Relaxed crystal structures

BaPtSb2 (Cmcm), relaxed in r2SCAN+rVV10:
{"group": "Cmcm", "cell": {"a": 4.872, "b": 18.359, "c": 4.978}, "sites": [["Ba", "4c", 0, 0.1063, 0.25], ["Pt", "4c", 0, 0.3116, 0.25], ["Sb", "4c", 0, 0.4575, 0.25], ["Sb", "4c", 0, 0.7482, 0.25]]}

Ba3Pt4Sb2 (P-62m), relaxed in r2SCAN+rVV10:
{"group": "P-62m", "cell": {"a": 7.831, "c": 4.727}, "sites": [["Ba", "3f", 0.6863, 0, 0], ["Pt", "3g", 0.3317, 0, 0.5], ["Pt", "1b", 0, 0, 0.5], ["Sb", "2d", "1/3", "2/3", 0.5]]}

BaPt2 (P6/mmm), relaxed in r2SCAN+rVV10:
{"group": "P6/mmm", "cell": {"a": 4.403, "c": 4.539}, "sites": [["Ba", "1a", 0, 0, 0], ["Pt", "2d", "1/3", "2/3", 0.5]]}

BaPt (P63/mmc), relaxed in PBEsol:
{"group": "P6_3/mmc", "cell": {"a": 5.002, "c": 5.396}, "sites": [["Pt", "2a", 0, 0, 0], ["Ba", "2c", "1/3", "2/3", 0.25]]}

Ba3Pt2Sb2 (R-3m), relaxed in r2SCAN+rVV10:
{"group": "R-3m", "cell": {"a": 4.644, "c": 41.225}, "sites": [["Ba", "3a", 0, 0, 0], ["Ba", "6c", 0, 0, 0.1093], ["Pt", "6c", 0, 0, 0.3933], ["Sb", "6c", 0, 0, 0.7237]]}

PtSb (P63/mmc), relaxed in PBEsol:
{"group": "P6_3/mmc", "cell": {"a": 4.17, "c": 5.471}, "sites": [["Pt", "2a", 0, 0, 0], ["Sb", "2c", "1/3", "2/3", 0.25]]}

BaPt (Cmcm), relaxed in r2SCAN+rVV10:
{"group": "Cmcm", "cell": {"a": 4.366, "b": 11.52, "c": 4.592}, "sites": [["Ba", "4c", 0, 0.1402, 0.25], ["Pt", "4c", 0, 0.4271, 0.25]]}
